Relaxed structures from a DFT study of Ti on Cu's site at the coherent twin boundary on (111) in Cu (Fm-3m)

They can include metastable forms and reference structures, such as a clean host or a free molecule. Learned potentials proposed many of the starting structures, and made any amorphous part.

A guest at one site (Cu191Ti), relaxed in r2SCAN:
192
Lattice="7.5852 -4.3793 0 0 8.7586 0 0 0 33.0426" pbc="T T T"
Cu 5.057 -2.92 2.048
Cu 1.265 -0.731 2.046
Cu 3.792 -0.731 2.046
Cu 6.314 -0.726 2.039
Cu -0.001 1.461 2.046
Cu 2.528 1.46 2.036
Cu 5.057 1.461 2.046
Cu 1.263 3.649 2.046
Cu 3.794 3.649 2.046
Cu 6.328 3.653 2.039
Cu 0 5.839 2.048
Cu 2.528 5.831 2.039
Cu 6.327 -3.646 4.113
Cu 5.051 -1.456 4.113
Cu 7.57 -1.451 4.093
Cu 1.264 0.73 4.098
Cu 3.792 0.73 4.098
Cu 6.315 0.733 4.113
Cu 2.528 2.919 4.098
Cu 5.072 2.928 4.093
Cu 1.264 5.103 4.113
Cu 3.792 5.103 4.113
Cu 0.005 7.302 4.113
Cu 2.528 7.282 4.093
Cu 2.528 -0.023 6.142
Cu 1.244 2.201 6.142
Cu 3.812 2.201 6.142
Cu 6.309 -2.178 6.173
Cu 0.018 0.01 6.188
Cu 5.039 0.01 6.188
Cu 7.569 0.005 6.173
Cu 6.333 2.201 6.173
Cu 2.528 4.359 6.188
Cu 5.073 4.384 6.173
Cu 1.268 6.553 6.173
Cu 3.789 6.553 6.173
Cu 5.057 -2.92 8.255
Cu 7.548 -2.905 8.255
Cu 3.798 -0.769 8.255
Cu 6.312 -0.724 8.255
Ti 2.528 1.46 8.255
Cu 5.094 1.474 8.255
Cu 1.233 3.674 8.255
Cu 3.824 3.674 8.255
Cu 6.33 3.655 8.255
Cu 0 5.839 8.255
Cu 2.528 5.828 8.255
Cu 1.258 7.989 8.255
Cu 6.309 -2.178 10.337
Cu 0.018 0.01 10.322
Cu 5.039 0.01 10.322
Cu 7.569 0.005 10.337
Cu 6.333 2.201 10.337
Cu 2.528 4.359 10.322
Cu 5.073 4.384 10.337
Cu 1.268 6.553 10.337
Cu 3.789 6.553 10.337
Cu 2.528 -0.023 10.369
Cu 1.244 2.201 10.369
Cu 3.812 2.201 10.369
Cu 6.327 -3.646 12.397
Cu 5.051 -1.456 12.397
Cu 7.57 -1.451 12.417
Cu 1.264 0.73 12.413
Cu 3.792 0.73 12.413
Cu 6.315 0.733 12.397
Cu 2.528 2.919 12.413
Cu 5.072 2.928 12.417
Cu 1.264 5.103 12.397
Cu 3.792 5.103 12.397
Cu 0.005 7.302 12.397
Cu 2.528 7.282 12.417
Cu 5.057 -2.92 14.463
Cu 1.265 -0.731 14.465
Cu 3.792 -0.731 14.465
Cu 6.314 -0.726 14.472
Cu -0.001 1.461 14.465
Cu 2.528 1.46 14.474
Cu 5.057 1.461 14.465
Cu 1.263 3.649 14.465
Cu 3.794 3.649 14.465
Cu 6.328 3.653 14.472
Cu 0 5.839 14.463
Cu 2.528 5.831 14.472
Cu 3.792 -2.189 16.527
Cu 6.322 -2.19 16.527
Cu 0.003 0.002 16.529
Cu 2.528 -0.002 16.529
Cu 5.054 0.002 16.529
Cu 1.263 2.19 16.529
Cu 3.794 2.19 16.529
Cu 6.32 2.19 16.527
Cu 0 4.379 16.527
Cu 2.528 4.376 16.529
Cu 5.056 4.379 16.527
Cu 1.264 6.57 16.527
Cu 2.528 -1.46 18.592
Cu 5.058 -1.459 18.587
Cu 1.265 0.731 18.59
Cu 3.791 0.731 18.59
Cu 6.321 0.729 18.587
Cu 0 2.92 18.592
Cu 2.528 2.918 18.59
Cu 5.057 2.92 18.592
Cu 7.584 2.92 18.587
Cu 1.265 5.11 18.587
Cu 3.792 5.11 18.587
Cu 6.321 5.108 18.587
Cu 5.057 -2.92 20.648
Cu 1.263 -0.73 20.65
Cu 3.793 -0.73 20.65
Cu 0 1.459 20.65
Cu 5.057 1.459 20.65
Cu 1.265 3.65 20.65
Cu 3.792 3.65 20.65
Cu 0 5.839 20.648
Cu 6.32 -0.73 20.652
Cu 2.528 1.46 20.653
Cu 6.322 3.65 20.652
Cu 2.528 5.838 20.652
Cu 3.793 -2.19 22.71
Cu 6.32 -2.19 22.71
Cu 0 0 22.712
Cu 2.528 -0.001 22.711
Cu 5.056 0 22.712
Cu 1.263 2.19 22.711
Cu 3.793 2.19 22.711
Cu 6.322 2.189 22.71
Cu 0 4.38 22.71
Cu 2.528 4.379 22.712
Cu 5.057 4.38 22.71
Cu 1.263 6.569 22.71
Cu 6.321 -3.65 24.776
Cu 5.057 -1.46 24.776
Cu 7.584 -1.459 24.776
Cu 1.265 0.73 24.776
Cu 3.792 0.73 24.776
Cu 6.321 0.729 24.776
Cu 2.528 2.919 24.776
Cu 5.058 2.92 24.776
Cu 1.264 5.11 24.776
Cu 3.792 5.11 24.776
Cu -0.001 7.299 24.776
Cu 2.528 7.298 24.776
Cu 3.793 -2.19 26.843
Cu 6.32 -2.19 26.843
Cu 0 0 26.841
Cu 2.528 -0.001 26.842
Cu 5.056 0 26.841
Cu 1.263 2.19 26.842
Cu 3.793 2.19 26.842
Cu 6.322 2.189 26.843
Cu 0 4.38 26.843
Cu 2.528 4.379 26.841
Cu 5.057 4.38 26.843
Cu 1.263 6.569 26.843
Cu 5.057 -2.92 28.905
Cu 1.263 -0.73 28.903
Cu 3.793 -0.73 28.903
Cu 6.32 -0.73 28.901
Cu 0 1.459 28.903
Cu 2.528 1.46 28.9
Cu 5.057 1.459 28.903
Cu 1.265 3.65 28.903
Cu 3.792 3.65 28.903
Cu 6.322 3.65 28.901
Cu 0 5.839 28.905
Cu 2.528 5.838 28.901
Cu 2.528 -1.46 30.961
Cu 5.058 -1.459 30.965
Cu 1.265 0.731 30.963
Cu 3.791 0.731 30.963
Cu 6.321 0.729 30.965
Cu 0 2.92 30.961
Cu 2.528 2.918 30.963
Cu 5.057 2.92 30.961
Cu 7.584 2.92 30.965
Cu 1.265 5.11 30.965
Cu 3.792 5.11 30.965
Cu 6.321 5.108 30.965
Cu 3.792 -2.189 33.026
Cu 6.322 -2.19 33.026
Cu 0.003 0.002 33.024
Cu 2.528 -0.002 33.024
Cu 5.054 0.002 33.024
Cu 1.263 2.19 33.024
Cu 3.794 2.19 33.024
Cu 6.32 2.19 33.026
Cu 0 4.379 33.026
Cu 2.528 4.376 33.024
Cu 5.056 4.379 33.026
Cu 1.264 6.57 33.026

A guest at one site (Cu191Ti), relaxed in r2SCAN:
192
Lattice="7.5852 -4.3793 0 0 8.7586 0 0 0 33.0426" pbc="T T T"
Cu 5.042 -2.911 2.031
Cu 1.263 -0.729 2.038
Cu 3.789 -0.727 2.049
Cu 6.321 -0.735 2.049
Cu 0 1.459 2.038
Cu 2.543 1.468 2.031
Cu 5.061 1.462 2.049
Cu 1.265 3.645 2.049
Cu 6.322 3.65 2.038
Cu 3.796 3.652 2.049
Cu 0 5.822 2.031
Cu 2.524 5.841 2.049
Cu 6.301 -3.638 4.084
Cu 2.518 -1.454 4.119
Cu 5.046 -1.455 4.112
Cu 1.284 0.742 4.084
Cu 3.802 0.737 4.112
Cu 6.323 0.718 4.112
Cu 0 2.907 4.119
Cu 2.54 2.924 4.112
Cu 5.068 2.926 4.119
Cu 1.262 5.097 4.112
Cu 3.783 5.117 4.112
Cu 0 7.275 4.084
Cu 3.793 -2.19 6.186
Cu 6.302 -2.158 6.186
Ti 0 0 6.196
Cu 2.565 0.001 6.186
Cu 5.057 0 6.184
Cu 1.283 2.221 6.186
Cu 3.792 2.19 6.186
Cu 6.303 2.158 6.186
Cu 0 4.379 6.186
Cu 2.528 4.379 6.184
Cu 5.02 4.38 6.186
Cu 1.282 6.537 6.186
Cu 5.068 -2.926 8.263
Cu 1.288 -0.744 8.295
Cu 3.802 -0.736 8.264
Cu 6.321 -0.718 8.264
Cu 0 1.488 8.295
Cu 2.517 1.453 8.263
Cu 5.046 1.454 8.264
Cu 3.783 3.643 8.264
Cu 6.297 3.635 8.295
Cu 1.264 3.661 8.264
Cu 2.539 5.834 8.264
Cu 0 5.853 8.263
Cu 3.79 -2.188 10.332
Cu 6.314 -2.184 10.348
Cu 0 0 10.338
Cu 2.536 0.003 10.348
Cu 5.057 0 10.333
Cu 1.271 2.195 10.348
Cu 3.796 2.191 10.332
Cu 6.32 2.181 10.348
Cu 0 4.376 10.332
Cu 2.528 4.379 10.333
Cu 5.049 4.383 10.348
Cu 1.265 6.56 10.348
Cu 6.321 -3.649 12.401
Cu 2.526 -1.458 12.401
Cu 5.052 -1.458 12.401
Cu 1.264 0.73 12.401
Cu 3.796 0.733 12.401
Cu 6.322 0.725 12.401
Cu 0 2.917 12.401
Cu 2.533 2.921 12.401
Cu 5.059 2.921 12.401
Cu 1.263 5.104 12.401
Cu 3.789 5.112 12.401
Cu 0 7.299 12.401
Cu 5.057 -2.92 14.462
Cu 1.264 -0.73 14.463
Cu 3.791 -0.729 14.463
Cu 6.321 -0.732 14.463
Cu 0 1.46 14.463
Cu 2.528 1.459 14.462
Cu 5.059 1.461 14.463
Cu 1.264 3.647 14.463
Cu 6.321 3.649 14.463
Cu 3.794 3.651 14.463
Cu 0 5.84 14.462
Cu 2.526 5.84 14.463
Cu 3.793 -2.19 16.524
Cu 6.321 -2.19 16.525
Cu 0 0 16.522
Cu 2.528 0 16.525
Cu 5.057 0 16.521
Cu 1.264 2.189 16.525
Cu 3.793 2.19 16.524
Cu 6.321 2.19 16.525
Cu 0 4.379 16.524
Cu 2.528 4.379 16.521
Cu 5.058 4.379 16.525
Cu 1.264 6.57 16.525
Cu 6.322 -3.65 18.585
Cu 2.528 -1.46 18.586
Cu 5.058 -1.459 18.585
Cu 1.264 0.73 18.585
Cu 3.793 0.729 18.585
Cu 6.32 0.73 18.585
Cu 0 2.919 18.586
Cu 2.528 2.92 18.585
Cu 5.057 2.92 18.586
Cu 1.265 5.109 18.585
Cu 3.792 5.108 18.585
Cu 0 7.3 18.585
Cu 5.058 -2.92 20.645
Cu 1.264 -0.73 20.647
Cu 3.793 -0.73 20.648
Cu 6.321 -0.729 20.648
Cu 0 1.46 20.647
Cu 2.528 1.459 20.645
Cu 5.056 1.459 20.648
Cu 3.792 3.649 20.648
Cu 6.321 3.649 20.647
Cu 1.264 3.65 20.648
Cu 0 5.84 20.645
Cu 2.529 5.839 20.648
Cu 3.793 -2.19 22.707
Cu 6.321 -2.189 22.707
Cu 0 0 22.708
Cu 2.529 0 22.707
Cu 5.057 0 22.708
Cu 1.265 2.19 22.707
Cu 3.792 2.189 22.707
Cu 6.321 2.189 22.707
Cu 0 4.38 22.707
Cu 2.528 4.379 22.708
Cu 5.056 4.379 22.707
Cu 1.264 6.568 22.707
Cu 6.32 -3.649 24.773
Cu 2.528 -1.46 24.773
Cu 5.057 -1.459 24.774
Cu 1.265 0.73 24.773
Cu 3.793 0.729 24.774
Cu 6.32 0.73 24.774
Cu 0 2.919 24.773
Cu 2.528 2.92 24.774
Cu 5.057 2.92 24.773
Cu 1.265 5.109 24.774
Cu 3.792 5.109 24.774
Cu 0 7.298 24.773
Cu 3.792 -2.189 26.838
Cu 6.322 -2.189 26.84
Cu 0 0 26.836
Cu 2.529 -0.001 26.84
Cu 5.057 0 26.842
Cu 1.264 2.19 26.84
Cu 3.793 2.19 26.838
Cu 6.32 2.19 26.84
Cu 0 4.379 26.838
Cu 2.528 4.379 26.842
Cu 5.057 4.379 26.84
Cu 1.265 6.569 26.84
Cu 5.057 -2.92 28.898
Cu 1.263 -0.729 28.899
Cu 3.793 -0.731 28.902
Cu 6.322 -0.729 28.902
Cu 0 1.458 28.899
Cu 2.528 1.46 28.898
Cu 5.056 1.46 28.902
Cu 3.793 3.648 28.902
Cu 1.263 3.65 28.902
Cu 6.323 3.65 28.899
Cu 0 5.839 28.898
Cu 2.529 5.84 28.902
Cu 6.32 -3.649 30.962
Cu 2.525 -1.458 30.96
Cu 5.057 -1.461 30.963
Cu 1.265 0.73 30.962
Cu 3.792 0.73 30.963
Cu 6.321 0.731 30.963
Cu 0 2.916 30.96
Cu 2.528 2.919 30.963
Cu 5.06 2.921 30.96
Cu 1.264 5.11 30.963
Cu 3.794 5.109 30.963
Cu 0 7.298 30.962
Cu 3.786 -2.186 33.018
Cu 6.32 -2.19 33.026
Cu 0 0 33.018
Cu 2.529 0.001 33.026
Cu 5.057 0 33.025
Cu 1.265 2.189 33.026
Cu 3.799 2.194 33.018
Cu 6.322 2.189 33.026
Cu 0 4.371 33.018
Cu 2.528 4.379 33.025
Cu 5.057 4.38 33.026
Cu 1.263 6.568 33.026

A guest at one site (Cu191Ti), relaxed in r2SCAN:
192
Lattice="7.5852 -4.3793 0 0 8.7586 0 0 0 33.0426" pbc="T T T"
Cu 5.047 -2.912 2.047
Cu 7.564 -2.907 2.017
Cu 6.309 -0.725 2.047
Cu 2.55 1.472 2.017
Cu 5.067 1.467 2.047
Cu 3.804 3.654 2.047
Cu 0.002 5.827 2.047
Cu 2.527 5.827 2.047
Cu 1.264 8.004 2.017
Cu 3.781 -0.723 2.054
Cu 1.264 3.636 2.054
Cu 6.332 3.656 2.054
Cu 5.056 -1.46 4.123
Cu 7.567 -1.428 4.123
Ti 1.264 0.73 4.124
Cu 3.829 0.73 4.123
Cu 6.321 0.73 4.123
Cu 5.057 2.92 4.123
Cu 7.567 2.888 4.123
Cu 2.547 2.951 4.123
Cu 1.264 5.109 4.123
Cu 3.793 5.109 4.123
Cu 6.284 5.109 4.123
Cu 2.546 7.267 4.123
Cu 3.805 -2.194 6.198
Cu 6.332 -2.196 6.191
Cu 2.55 -0.013 6.228
Cu 5.067 -0.008 6.198
Cu 1.264 2.215 6.228
Cu 3.781 2.183 6.191
Cu 6.309 2.185 6.198
Cu 0.002 4.392 6.198
Cu 2.526 4.392 6.198
Cu 5.047 4.371 6.198
Cu 7.563 4.367 6.228
Cu 1.264 6.582 6.191
Cu 1.264 -0.728 8.277
Cu 3.808 -0.739 8.286
Cu 6.326 -0.731 8.266
Cu 0.001 1.459 8.277
Cu 2.527 1.459 8.277
Cu 5.053 1.457 8.266
Cu 7.584 1.464 8.266
Cu 3.788 3.648 8.266
Cu 6.306 3.641 8.286
Cu 1.264 3.667 8.286
Cu 2.529 5.844 8.266
Cu 5.06 5.836 8.266
Cu 6.32 -2.189 10.336
Cu 2.53 -0.001 10.34
Cu 5.06 0.002 10.342
Cu 7.581 0.002 10.342
Cu 1.264 2.191 10.34
Cu 3.794 2.19 10.336
Cu 6.321 2.185 10.342
Cu 2.532 4.381 10.342
Cu 5.053 4.382 10.342
Cu 7.584 4.378 10.34
Cu 1.264 6.567 10.336
Cu 3.792 6.565 10.342
Cu 6.321 -3.649 12.4
Cu 2.528 -1.46 12.4
Cu 5.056 -1.459 12.396
Cu 1.264 0.73 12.399
Cu 3.792 0.731 12.4
Cu 6.321 0.73 12.406
Cu -0.001 2.919 12.4
Cu 2.529 2.919 12.4
Cu 5.058 2.92 12.396
Cu 1.264 5.108 12.396
Cu 3.793 5.109 12.406
Cu 0.001 7.299 12.4
Cu 5.057 -2.918 14.461
Cu 1.264 -0.729 14.461
Cu 3.792 -0.73 14.461
Cu 6.32 -0.731 14.461
Cu 0.001 1.459 14.461
Cu 2.528 1.459 14.461
Cu 5.056 1.461 14.461
Cu 1.264 3.649 14.461
Cu 3.794 3.648 14.461
Cu 6.321 3.65 14.461
Cu 0.001 5.839 14.461
Cu 2.527 5.839 14.461
Cu 6.322 -2.19 16.523
Cu 0 0 16.522
Cu 2.529 0 16.522
Cu 5.057 0.001 16.522
Cu 7.584 0 16.522
Cu 1.264 2.19 16.522
Cu 3.792 2.189 16.523
Cu 6.322 2.189 16.522
Cu 2.529 4.379 16.522
Cu 5.057 4.38 16.522
Cu 1.264 6.57 16.523
Cu 3.792 6.568 16.522
Cu 6.321 -3.649 18.583
Cu 2.528 -1.46 18.583
Cu 5.057 -1.46 18.581
Cu 1.264 0.73 18.583
Cu 3.792 0.73 18.583
Cu 6.321 0.73 18.585
Cu 0 2.919 18.583
Cu 2.528 2.919 18.583
Cu 5.057 2.92 18.581
Cu 1.264 5.109 18.581
Cu 3.793 5.109 18.585
Cu 0 7.299 18.583
Cu 5.057 -2.919 20.644
Cu 1.264 -0.73 20.644
Cu 3.794 -0.73 20.643
Cu 6.321 -0.73 20.644
Cu 0 1.46 20.644
Cu 2.528 1.46 20.644
Cu 5.056 1.46 20.644
Cu 3.793 3.649 20.644
Cu 6.32 3.649 20.643
Cu 1.264 3.651 20.643
Cu 0.001 5.839 20.644
Cu 2.528 5.839 20.644
Cu 3.792 -2.19 22.704
Cu 6.322 -2.19 22.706
Cu 2.53 -0.001 22.703
Cu 5.057 0.001 22.704
Cu 1.264 2.191 22.703
Cu 3.791 2.189 22.706
Cu 6.321 2.189 22.704
Cu -0.001 4.379 22.704
Cu 2.529 4.379 22.704
Cu 5.056 4.38 22.704
Cu 7.584 4.379 22.703
Cu 1.264 6.57 22.706
Cu 2.529 -1.46 24.771
Cu 5.057 -1.46 24.768
Cu 1.264 0.73 24.765
Cu 3.793 0.729 24.771
Cu 6.321 0.73 24.772
Cu 0.001 2.92 24.771
Cu 2.528 2.92 24.771
Cu 5.057 2.92 24.768
Cu 7.584 2.92 24.771
Cu 1.264 5.109 24.768
Cu 3.793 5.109 24.772
Cu 6.321 5.108 24.771
Cu 3.794 -2.189 26.837
Cu 6.321 -2.19 26.834
Cu 0.002 0.001 26.834
Cu 2.527 0.001 26.834
Cu 5.057 -0.001 26.837
Cu 1.264 2.188 26.834
Cu 3.793 2.19 26.834
Cu 6.32 2.19 26.837
Cu 0.001 4.38 26.837
Cu 2.527 4.38 26.837
Cu 5.057 4.378 26.837
Cu 1.264 6.569 26.834
Cu 5.058 -2.92 28.897
Cu 7.584 -2.919 28.896
Cu 3.789 -0.728 28.894
Cu 6.322 -0.731 28.897
Cu 2.529 1.46 28.896
Cu 5.056 1.46 28.897
Cu 1.264 3.646 28.894
Cu 3.792 3.649 28.897
Cu 6.324 3.651 28.894
Cu 0 5.84 28.897
Cu 2.528 5.84 28.897
Cu 1.264 8.028 28.896
Cu 6.321 -3.648 30.96
Cu 5.05 -1.456 30.952
Cu 7.584 -1.46 30.96
Cu 1.264 0.73 30.951
Cu 3.793 0.731 30.96
Cu 6.321 0.73 30.959
Cu 2.53 2.919 30.96
Cu 5.064 2.924 30.952
Cu 1.264 5.101 30.952
Cu 3.793 5.109 30.959
Cu 0.001 7.298 30.96
Cu 2.528 7.298 30.96
Cu 3.788 -2.188 33.026
Cu 6.306 -2.181 33.007
Cu 0.001 0 33.014
Cu 2.528 0 33.014
Cu 5.053 0.003 33.026
Cu 1.264 2.189 33.014
Cu 3.808 2.198 33.007
Cu 6.326 2.192 33.026
Cu 0 4.374 33.026
Cu 2.529 4.374 33.026
Cu 5.061 4.382 33.026
Cu 1.264 6.551 33.007

A guest at one site (Cu191Ti), relaxed in r2SCAN:
192
Lattice="7.5852 -4.3793 0 0 8.7586 0 0 0 33.0426" pbc="T T T"
Cu 5.057 -2.92 2.059
Cu 7.549 -2.919 2.059
Cu 3.811 -0.761 2.059
Cu 6.321 -0.73 2.059
Ti 2.528 1.46 2.059
Cu 5.093 1.46 2.059
Cu 6.321 3.65 2.059
Cu 1.246 3.681 2.059
Cu 3.811 3.681 2.059
Cu 0 5.839 2.059
Cu 2.528 5.839 2.059
Cu 1.246 7.997 2.059
Cu 5.068 -1.464 4.134
Cu 2.528 -1.447 4.127
Cu 6.331 0.722 4.134
Cu 0.011 2.913 4.127
Cu 5.046 2.913 4.127
Cu 7.574 2.915 4.134
Cu 1.266 5.121 4.134
Cu 3.791 5.121 4.134
Cu 6.311 5.102 4.134
Cu 1.243 0.718 4.163
Cu 3.814 0.718 4.163
Cu 2.528 2.944 4.163
Cu 3.793 -2.185 6.196
Cu 6.325 -2.192 6.196
Cu 2.528 0.001 6.207
Cu 5.072 -0.009 6.215
Cu 1.265 2.189 6.207
Cu 3.792 2.189 6.207
Cu 6.317 2.187 6.196
Cu 0.004 4.377 6.196
Cu 2.528 4.397 6.215
Cu 5.053 4.377 6.196
Cu 7.57 4.371 6.215
Cu 1.264 6.574 6.196
Cu 5.057 -2.92 8.269
Cu 1.263 -0.729 8.266
Cu 3.794 -0.729 8.266
Cu 6.328 -0.734 8.275
Cu 0 1.458 8.266
Cu 2.528 1.46 8.275
Cu 5.057 1.458 8.266
Cu 6.314 3.645 8.275
Cu 1.265 3.65 8.266
Cu 3.792 3.65 8.266
Cu 0 5.839 8.269
Cu 2.528 5.847 8.275
Cu 3.794 -2.187 10.337
Cu 6.323 -2.192 10.337
Cu 0 0 10.333
Cu 2.528 -0.001 10.335
Cu 5.057 0 10.333
Cu 1.263 2.19 10.335
Cu 3.794 2.19 10.335
Cu 6.319 2.188 10.337
Cu 0.003 4.379 10.337
Cu 2.528 4.38 10.333
Cu 5.054 4.379 10.337
Cu 1.263 6.571 10.337
Cu 2.528 -1.46 12.398
Cu 5.058 -1.459 12.396
Cu 1.264 0.73 12.395
Cu 3.793 0.73 12.395
Cu 6.321 0.728 12.396
Cu 0 2.919 12.398
Cu 2.528 2.92 12.395
Cu 5.057 2.919 12.398
Cu 7.584 2.92 12.396
Cu 1.266 5.11 12.396
Cu 3.791 5.11 12.396
Cu 6.321 5.107 12.396
Cu 5.057 -2.92 14.455
Cu 1.264 -0.73 14.457
Cu 3.793 -0.73 14.457
Cu 6.321 -0.73 14.46
Cu 0 1.46 14.457
Cu 2.528 1.46 14.458
Cu 5.057 1.46 14.457
Cu 1.264 3.649 14.457
Cu 3.792 3.649 14.457
Cu 6.321 3.649 14.46
Cu 0 5.839 14.455
Cu 2.528 5.839 14.46
Cu 3.794 -2.19 16.519
Cu 6.321 -2.19 16.519
Cu 0.001 0 16.518
Cu 2.528 -0.001 16.519
Cu 5.056 0 16.518
Cu 1.263 2.19 16.519
Cu 3.793 2.19 16.519
Cu 6.321 2.189 16.519
Cu 0 4.38 16.519
Cu 2.528 4.378 16.518
Cu 5.056 4.38 16.519
Cu 1.263 6.569 16.519
Cu 6.321 -3.65 18.58
Cu 5.057 -1.459 18.58
Cu 7.584 -1.459 18.58
Cu 1.264 0.73 18.58
Cu 3.792 0.73 18.58
Cu 6.321 0.729 18.58
Cu 2.528 2.919 18.58
Cu 5.058 2.92 18.58
Cu 1.265 5.109 18.58
Cu 3.792 5.109 18.58
Cu 0 7.299 18.58
Cu 2.528 7.298 18.58
Cu 5.057 -2.92 20.639
Cu 1.264 -0.73 20.641
Cu 3.793 -0.73 20.641
Cu 6.32 -0.729 20.644
Cu 0 1.46 20.641
Cu 2.528 1.46 20.641
Cu 5.057 1.46 20.641
Cu 1.264 3.649 20.641
Cu 3.792 3.649 20.641
Cu 6.322 3.65 20.644
Cu 0 5.839 20.639
Cu 2.528 5.838 20.644
Cu 3.794 -2.19 22.702
Cu 6.32 -2.191 22.702
Cu 0.001 0 22.703
Cu 2.528 0 22.7
Cu 5.056 0 22.703
Cu 1.264 2.19 22.7
Cu 3.792 2.19 22.7
Cu 6.322 2.188 22.702
Cu 0.001 4.38 22.702
Cu 2.528 4.378 22.703
Cu 5.056 4.38 22.702
Cu 1.263 6.569 22.702
Cu 2.528 -1.46 24.765
Cu 5.058 -1.459 24.769
Cu 1.266 0.731 24.766
Cu 3.791 0.731 24.766
Cu 6.321 0.729 24.769
Cu 0 2.92 24.765
Cu 2.528 2.918 24.766
Cu 5.057 2.92 24.765
Cu 7.584 2.92 24.769
Cu 1.265 5.11 24.769
Cu 3.792 5.11 24.769
Cu 6.321 5.108 24.769
Cu 3.792 -2.189 26.835
Cu 6.322 -2.19 26.835
Cu 0.003 0.002 26.832
Cu 2.528 -0.001 26.834
Cu 5.054 0.002 26.832
Cu 1.263 2.19 26.834
Cu 3.794 2.19 26.834
Cu 6.32 2.19 26.835
Cu 0.001 4.378 26.835
Cu 2.528 4.376 26.832
Cu 5.056 4.378 26.835
Cu 1.265 6.57 26.835
Cu 5.057 -2.92 28.896
Cu 1.265 -0.731 28.897
Cu 3.792 -0.731 28.897
Cu 6.314 -0.726 28.889
Cu 0 1.461 28.897
Cu 2.528 1.46 28.889
Cu 5.057 1.461 28.897
Cu 1.263 3.649 28.897
Cu 3.794 3.649 28.897
Cu 6.328 3.654 28.889
Cu 0 5.839 28.896
Cu 2.528 5.831 28.889
Cu 7.57 -1.451 30.944
Cu 5.072 2.928 30.944
Cu 2.528 7.281 30.944
Cu 6.325 -3.647 30.963
Cu 5.052 -1.458 30.963
Cu 1.265 0.73 30.951
Cu 3.792 0.73 30.951
Cu 6.317 0.733 30.963
Cu 2.528 2.919 30.951
Cu 1.264 5.104 30.963
Cu 3.793 5.104 30.963
Cu 0.004 7.301 30.963
Cu 6.311 -2.182 33.026
Cu 0.011 0.006 33.033
Cu 2.528 -0.024 32.996
Cu 5.046 0.006 33.033
Cu 7.574 0.005 33.026
Cu 1.243 2.202 32.996
Cu 3.814 2.202 32.996
Cu 6.331 2.197 33.026
Cu 2.528 4.367 33.033
Cu 5.068 4.384 33.026
Cu 1.266 6.557 33.026
Cu 3.791 6.557 33.026
